Relaxed crystal structures

In(OH)3 (R-3), relaxed in r2SCAN+rVV10:
{"group": "R-3", "cell": {"a": 11.274, "c": 6.827}, "sites": [["In", "3a", 0, 0, 0], ["In", "9e", 0.5, 0, 0], ["O", "18f", 0.0066, 0.1629, 0.1759], ["O", "18f", 0.0534, 0.2736, 0.605], ["H", "18f", 0.0246, 0.5996, 0.649], ["H", "18f", 0.0748, 0.8811, 0.7374]]}

Tl(OH)3 (R-3), relaxed in r2SCAN+rVV10:
{"group": "R-3", "cell": {"a": 11.609, "c": 7.022}, "sites": [["Tl", "3a", 0, 0, 0], ["Tl", "9e", 0.5, 0, 0], ["O", "18f", 0.0021, 0.166, 0.1706], ["O", "18f", 0.0575, 0.2727, 0.6132], ["H", "18f", 0.0233, 0.5968, 0.6475], ["H", "18f", 0.0757, 0.8777, 0.7422]]}

TlInO2(OH)2 (Pm), relaxed in r2SCAN+rVV10:
{"group": "Pm", "cell": {"a": 5.399, "b": 3.354, "c": 4.648, "beta": 90.15}, "sites": [["In", "1a", 0, 0, 0.228], ["Tl", "1b", 0.4969, 0.5, 0.7769], ["O", "1a", 0.3537, 0, 0.4736], ["O", "1a", 0.6413, 0, 0.035], ["H", "1a", 0.4746, 0, 0.3046], ["O", "1b", 0.8698, 0.5, 0.509], ["O", "1b", 0.1249, 0.5, 0.9802], ["H", "1b", 0.9761, 0.5, 0.6906]]}

Tl3Co(OH)12 (R-3), relaxed in r2SCAN+rVV10:
{"group": "R-3", "cell": {"a": 11.058, "c": 7.031}, "sites": [["Co", "3a", 0, 0, 0], ["Tl", "9e", 0.5, 0, 0], ["O", "18f", 0.0037, 0.1463, 0.1524], ["O", "18f", 0.0628, 0.2792, 0.616], ["H", "18f", 0.0373, 0.5987, 0.6498], ["H", "18f", 0.0777, 0.8976, 0.7619]]}

PbCdO2(OH)2 (P21/c), relaxed in r2SCAN+rVV10:
{"group": "P2_1/c", "cell": {"a": 6.55, "b": 4.652, "c": 6.24, "beta": 115.56}, "sites": [["Pb", "2a", 0, 0, 0], ["Cd", "2d", 0.5, 0, 0.5], ["O", "4e", 0.831, 0.2238, 0.1887], ["O", "4e", 0.6946, 0.7693, 0.327], ["H", "4e", 0.7495, 0.9476, 0.2729]]}

PbZnO2(OH)2 (P21/c), relaxed in r2SCAN+rVV10:
{"group": "P2_1/c", "cell": {"a": 6.181, "b": 4.547, "c": 6.125, "beta": 116.91}, "sites": [["Pb", "2a", 0, 0, 0], ["Zn", "2d", 0.5, 0, 0.5], ["O", "4e", 0.8136, 0.2411, 0.1721], ["O", "4e", 0.665, 0.7695, 0.312], ["H", "4e", 0.718, 0.952, 0.2564]]}

AgSbO2(OH)2 (P21/c), relaxed in r2SCAN+rVV10:
{"group": "P2_1/c", "cell": {"a": 7.285, "b": 4.54, "c": 5.628, "beta": 115.8}, "sites": [["Sb", "2a", 0, 0, 0], ["Ag", "2d", 0.5, 0, 0.5], ["O", "4e", 0.8746, 0.2112, 0.2043], ["O", "4e", 0.7411, 0.7282, 0.3458], ["H", "4e", 0.773, 0.9198, 0.2862]]}

LiBiO2(OH)2 (P21/c), relaxed in r2SCAN+rVV10:
{"group": "P2_1/c", "cell": {"a": 6.138, "b": 4.574, "c": 5.985, "beta": 117.77}, "sites": [["Bi", "2a", 0, 0, 0], ["Li", "2d", 0.5, 0, 0.5], ["O", "4e", 0.8254, 0.2272, 0.18], ["O", "4e", 0.6717, 0.7445, 0.3265], ["H", "4e", 0.7132, 0.9279, 0.2658]]}

Pb3CdZn2O6(OH)6 (P21/c), relaxed in r2SCAN+rVV10:
{"group": "P2_1/c", "cell": {"a": 6.293, "b": 4.587, "c": 18.508, "beta": 116.5}, "sites": [["Pb", "2a", 0, 0, 0], ["Pb", "4e", -0.0098, -0.0007, 0.33], ["Cd", "2d", 0.5, 0, 0.5], ["Zn", "4e", 0.4958, -0.0073, 0.1675], ["O", "4e", 0.8348, 0.2292, 0.0636], ["O", "4e", 0.8143, 0.2306, 0.392], ["O", "4e", 0.8119, 0.2369, 0.7239], ["O", "4e", 0.6856, 0.7771, 0.1137], ["O", "4e", 0.6725, 0.7551, 0.4333], ["O", "4e", 0.6615, 0.7719, 0.7695], ["H", "4e", 0.7415, 0.9551, 0.0953], ["H", "4e", 0.7256, 0.9401, 0.416], ["H", "4e", 0.7151, 0.9507, 0.7504]]}

PbZn(OH)6 (R-3), relaxed in r2SCAN+rVV10:
{"group": "R-3", "cell": {"a": 11.167, "c": 13.504}, "sites": [["Pb", "3a", 0, 0, 0], ["Zn", "3b", 0, 0, 0.5], ["Pb", "9e", 0.5, 0, 0], ["Zn", "9d", 0.5, 0, 0.5], ["O", "18f", 0.9896, 0.8319, 0.088], ["O", "18f", 0.9937, 0.8405, 0.5863], ["O", "18f", 0.9444, 0.7265, 0.299], ["O", "18f", 0.9492, 0.7286, 0.804], ["H", "18f", 0.9746, 0.4006, 0.3276], ["H", "18f", 0.9753, 0.3987, 0.824], ["H", "18f", 0.9259, 0.1161, 0.3679], ["H", "18f", 0.9281, 0.1217, 0.8683]]}

Pb3CdZn2O6(OH)6 (P21/c), relaxed in r2SCAN+rVV10:
{"group": "P2_1/c", "cell": {"a": 18.94, "b": 4.578, "c": 6.163, "beta": 116.5}, "sites": [["Pb", "2a", 0, 0, 0], ["Pb", "4e", 0.323, -0.0009, -0.011], ["Cd", "2d", 0.5, 0, 0.5], ["Zn", "4e", 0.1616, 0.0006, 0.4941], ["O", "4e", 0.2629, 0.2386, 0.1639], ["O", "4e", 0.0601, 0.7581, 0.8253], ["O", "4e", 0.617, 0.2272, 0.1935], ["O", "4e", 0.2147, 0.7696, 0.3032], ["O", "4e", 0.1083, 0.23, 0.6847], ["O", "4e", 0.5694, 0.7698, 0.3338], ["H", "4e", 0.2321, 0.9512, 0.248], ["H", "4e", 0.0909, 0.0487, 0.7397], ["H", "4e", 0.5881, 0.9503, 0.2783]]}

Pb3CdZn2O6(OH)6 (Pnc2), relaxed in r2SCAN+rVV10:
{"group": "Pnc2", "cell": {"a": 17.027, "b": 4.574, "c": 6.155}, "sites": [["Pb", "2a", 0, 0, 0.155], ["Pb", "4c", 0.3234, -0.0005, 0.1543], ["Cd", "2b", 0.5, 0, 0.881], ["Zn", "4c", 0.1616, 0.0004, 0.8761], ["O", "4c", 0.0602, 0.2427, 0.4068], ["O", "4c", 0.2631, 0.7542, 0.4054], ["O", "4c", 0.3832, 0.229, 0.4137], ["O", "4c", 0.108, 0.7666, 0.6179], ["O", "4c", 0.2152, 0.2331, 0.618], ["O", "4c", 0.4307, 0.7693, 0.6206], ["H", "4c", 0.0908, 0.947, 0.538], ["H", "4c", 0.2325, 0.0531, 0.5384], ["H", "4c", 0.4123, 0.95, 0.5395]]}
